Relaxed structures: Fm-3m TiN(100) on P4/nmm SrTiN2(001)

8 cells of TiN(100) on 5 of SrTiN2(001), with [010] along [120]; the film is strained by +2.4% and +2.4% in the plane and −0.7% along its normal. The learned potential PET-MAD placed the film on the substrate, for up to three pairs of terminations. DFT then relaxed up to 6 Å on each side of the interface, with the rest of the substrate held and the rest of the film rigid, and the same atoms of each slab alone.

The interface (108 N, 30 Sr and 78 Ti atoms), relaxed in r2SCAN+rVV10:
216
Lattice="3.877 7.7541 0 -7.7541 3.877 0 0 0 48" pbc="T T F"
Sr -3.87 1.942 7.075
Sr 0.007 1.942 7.075
Sr -3.87 5.819 7.075
Sr 0.007 5.819 7.075
Sr -3.87 9.696 7.075
N -5.812 3.877 7.232
N -1.935 3.877 7.232
N -5.812 7.754 7.232
N -1.935 7.754 7.232
N 1.942 7.754 7.232
Ti -5.814 3.88 9.047
Ti -1.937 3.88 9.047
Ti 1.94 3.88 9.047
Ti -1.937 7.757 9.047
Ti 1.941 7.757 9.047
N -0.002 0.002 9.707
N -1.942 1.941 9.709
N -3.879 3.879 9.707
N -0.002 3.879 9.707
N -5.819 5.818 9.709
N -1.942 5.818 9.709
N 1.935 5.818 9.709
N -3.879 7.756 9.707
N -0.002 7.756 9.707
N -1.942 9.695 9.709
Ti -3.877 1.94 10.365
Ti 0 1.94 10.365
Ti -3.877 5.817 10.365
Ti 0 5.817 10.365
Ti -3.877 9.694 10.365
N -3.877 1.939 12.193
N 0 1.938 12.193
N -3.877 5.816 12.193
N 0 5.816 12.193
N -3.877 9.693 12.193
Sr -5.816 3.877 12.3
Sr -1.939 3.877 12.3
Sr 1.939 3.877 12.3
Sr -1.939 7.754 12.3
Sr 1.938 7.754 12.3
Sr -3.877 1.939 14.789
Sr 0 1.938 14.789
Sr -3.877 5.816 14.789
Sr 0 5.816 14.789
Sr -3.877 9.693 14.789
N -5.816 3.877 14.896
N -1.939 3.877 14.896
N 1.939 3.877 14.896
N -1.939 7.754 14.896
N 1.938 7.754 14.896
Ti -5.816 3.877 16.724
Ti -1.939 3.877 16.724
Ti 1.939 3.877 16.724
Ti -1.939 7.754 16.724
Ti 1.938 7.754 16.724
N 0 0 17.391
N -1.939 1.938 17.391
N -3.877 3.877 17.391
N 0 3.877 17.391
N -5.816 5.816 17.391
N -1.939 5.816 17.391
N 1.939 5.816 17.391
N -3.877 7.754 17.391
N 0 7.754 17.391
N -1.939 9.693 17.391
Ti -3.877 1.939 18.057
Ti 0 1.938 18.057
Ti -3.877 5.816 18.057
Ti 0 5.816 18.057
Ti -3.877 9.693 18.057
N -3.877 1.939 19.885
N 0 1.938 19.885
N -3.877 5.816 19.885
N 0 5.816 19.885
N -3.877 9.693 19.885
Sr -5.816 3.877 19.992
Sr -1.939 3.877 19.992
Sr 1.939 3.877 19.992
Sr -1.939 7.754 19.992
Sr 1.938 7.754 19.992
Sr -3.877 1.939 22.482
Sr 0 1.938 22.482
Sr -3.877 5.816 22.482
Sr 0 5.816 22.482
Sr -3.877 9.693 22.482
N -5.816 3.877 22.588
N -1.939 3.877 22.588
N 1.939 3.877 22.588
N -1.939 7.754 22.588
N 1.938 7.754 22.588
Ti -5.811 3.88 24.413
Ti -1.941 3.882 24.409
Ti -1.941 7.747 24.403
Ti -5.807 7.754 24.411
Ti 1.948 7.751 24.409
N 0.008 7.75 25.04
N 0.008 0.015 25.121
N -1.923 1.94 25.093
N -3.875 3.863 25.078
N 0.006 3.863 25.079
N -5.839 5.816 25.088
N -1.927 5.814 25.071
N 1.963 5.818 25.077
N -3.875 7.769 25.077
N -1.938 9.69 25.062
Ti -3.889 5.827 25.72
Ti 0.028 5.796 25.728
Ti 0.002 9.656 25.734
Ti -0.02 1.956 25.793
Ti -3.836 9.715 25.775
N -3.939 5.823 27.5
N 0.119 5.799 27.526
N 0.042 9.55 27.544
Sr -2.056 3.763 27.615
Sr -5.868 3.978 27.634
Sr -1.822 7.722 27.628
Sr 1.989 7.718 27.598
N -3.785 9.817 27.601
N -0.105 1.957 27.665
Sr 1.943 3.956 27.659
Ti -0.329 1.946 30.068
N -2.517 2.926 30.197
N 0.412 3.827 30.186
N -6.305 4.789 30.172
N 2.281 7.614 30.152
N -4.485 8.535 30.232
N -1.62 9.603 30.209
Ti -3.584 10.299 30.182
Ti 1.117 5.786 30.319
N -0.671 6.768 30.267
Ti 0.282 8.849 30.265
N -3.447 5.735 30.371
Ti -4.409 3.905 30.458
Ti -1.617 4.835 30.489
Ti -5.265 6.658 30.462
Ti -2.544 7.585 30.533
N -0.566 1.858 32.243
Ti -2.444 2.728 32.342
Ti -6.517 4.722 32.33
N 1.335 5.759 32.327
Ti 2.346 7.72 32.257
N 0.385 8.681 32.306
N -3.521 10.575 32.279
N -4.456 3.806 32.378
Ti 0.396 3.755 32.353
N -1.552 4.779 32.394
N -5.424 6.697 32.388
Ti -0.485 6.788 32.395
N -2.53 7.676 32.421
Ti -4.535 8.744 32.376
Ti -1.568 9.663 32.362
Ti -3.515 5.715 32.475
Ti -0.552 1.909 34.401
N -2.51 2.825 34.446
Ti -4.466 3.805 34.433
N -6.415 4.764 34.438
Ti 1.318 5.704 34.408
Ti -5.42 6.724 34.44
N 2.329 7.689 34.417
Ti 0.349 8.685 34.401
Ti -3.462 10.553 34.403
N 0.388 3.802 34.456
Ti -1.551 4.773 34.451
N -3.49 5.743 34.517
N -0.575 6.723 34.472
Ti -2.517 7.683 34.465
N -4.472 8.664 34.462
N -1.558 9.626 34.46
N -0.582 1.868 36.519
Ti -2.524 2.837 36.544
N -4.459 3.806 36.519
Ti 0.384 3.806 36.544
Ti -6.401 4.775 36.544
N -1.551 4.776 36.519
Ti -3.493 5.745 36.544
N 1.356 5.745 36.519
N -5.428 6.714 36.519
Ti -0.586 6.714 36.544
N -2.521 7.683 36.519
Ti 2.322 7.683 36.544
Ti -4.463 8.652 36.544
N 0.387 8.653 36.519
Ti -1.555 9.622 36.544
N -3.49 10.591 36.519
Ti -0.584 1.866 38.611
N -2.521 2.836 38.63
Ti -4.461 3.805 38.611
N 0.387 3.806 38.63
N -6.398 4.775 38.63
Ti -1.553 4.774 38.611
N -3.49 5.744 38.63
Ti 1.355 5.743 38.611
Ti -5.43 6.713 38.611
N -0.583 6.713 38.63
Ti -2.522 7.682 38.611
N 2.325 7.683 38.63
N -4.46 8.652 38.63
Ti 0.386 8.651 38.611
N -1.552 9.621 38.63
Ti -3.491 10.59 38.611
Ti -2.52 2.835 40.588
Ti 0.387 3.804 40.588
Ti -6.397 4.774 40.588
Ti -3.49 5.743 40.588
Ti -0.582 6.712 40.588
Ti 2.326 7.681 40.588
Ti -4.459 8.651 40.588
Ti -1.551 9.62 40.588
N -0.58 1.869 40.747
N -4.457 3.807 40.747
N -1.549 4.776 40.747
N 1.359 5.746 40.747
N -5.426 6.715 40.747
N -2.519 7.684 40.747
N 0.389 8.653 40.747
N -3.488 10.592 40.747

The strained slab of Fm-3m TiN(100) alone (48 N and 48 Ti atoms), relaxed in r2SCAN+rVV10:
96
Lattice="3.877 7.7541 0 -7.7541 3.877 0 0 0 24" pbc="T T F"
N -2.383 2.805 6.746
N 0.526 3.774 6.746
N -6.258 4.742 6.746
N -3.352 5.711 6.746
N -0.443 6.681 6.746
N 2.463 7.65 6.746
N -4.322 8.62 6.746
N -1.413 9.59 6.746
Ti -0.444 1.835 6.892
Ti -4.321 3.773 6.895
Ti -1.413 4.743 6.893
Ti 1.495 5.712 6.894
Ti -5.29 6.681 6.894
Ti -2.382 7.651 6.892
Ti 0.525 8.62 6.893
Ti -3.352 10.558 6.893
N -0.444 1.835 8.848
N -4.321 3.774 8.849
N -1.413 4.743 8.848
N 1.495 5.712 8.849
N -5.29 6.681 8.848
N -2.382 7.651 8.848
N 0.525 8.62 8.849
N -3.352 10.559 8.848
Ti -2.377 2.803 8.899
Ti 0.522 3.769 8.899
Ti -6.265 4.745 8.899
Ti -3.348 5.717 8.899
Ti -0.449 6.683 8.899
Ti 2.467 7.655 8.899
Ti -4.316 8.618 8.899
Ti -1.416 9.584 8.899
Ti -0.444 1.835 10.945
Ti -4.32 3.774 10.946
Ti -1.413 4.743 10.946
Ti 1.496 5.713 10.946
Ti -5.289 6.681 10.946
Ti -2.382 7.65 10.945
Ti 0.526 8.62 10.946
Ti -3.352 10.559 10.946
N -2.383 2.805 10.982
N 0.526 3.775 10.982
N -6.258 4.743 10.983
N -3.352 5.712 10.982
N -0.443 6.681 10.982
N 2.463 7.65 10.983
N -4.322 8.62 10.983
N -1.412 9.59 10.983
N -0.442 1.835 13.035
N -4.319 3.774 13.035
N -1.411 4.743 13.035
N 1.497 5.712 13.035
N -5.288 6.682 13.035
N -2.38 7.651 13.035
N 0.527 8.62 13.035
N -3.35 10.559 13.035
Ti -2.384 2.804 13.06
Ti 0.524 3.774 13.06
Ti -6.261 4.743 13.06
Ti -3.353 5.712 13.06
Ti -0.445 6.682 13.06
Ti 2.463 7.651 13.06
Ti -4.322 8.62 13.06
Ti -1.415 9.589 13.06
Ti -0.443 1.834 15.126
N -2.381 2.804 15.146
Ti -4.321 3.772 15.126
N 0.527 3.773 15.146
N -6.258 4.742 15.146
Ti -1.413 4.742 15.126
N -3.35 5.712 15.146
Ti 1.495 5.711 15.126
Ti -5.29 6.68 15.126
N -0.442 6.681 15.146
Ti -2.382 7.649 15.126
N 2.466 7.65 15.146
N -4.319 8.619 15.146
Ti 0.526 8.619 15.126
N -1.411 9.589 15.146
Ti -3.351 10.557 15.126
Ti -2.38 2.803 17.104
Ti 0.528 3.772 17.104
Ti -6.257 4.741 17.104
Ti -3.349 5.71 17.104
Ti -0.441 6.68 17.104
Ti 2.466 7.649 17.104
Ti -4.319 8.618 17.104
Ti -1.411 9.587 17.104
N -0.44 1.836 17.263
N -4.317 3.775 17.263
N -1.409 4.744 17.263
N 1.499 5.713 17.263
N -5.286 6.682 17.263
N -2.378 7.652 17.263
N 0.53 8.621 17.263
N -3.347 10.559 17.263
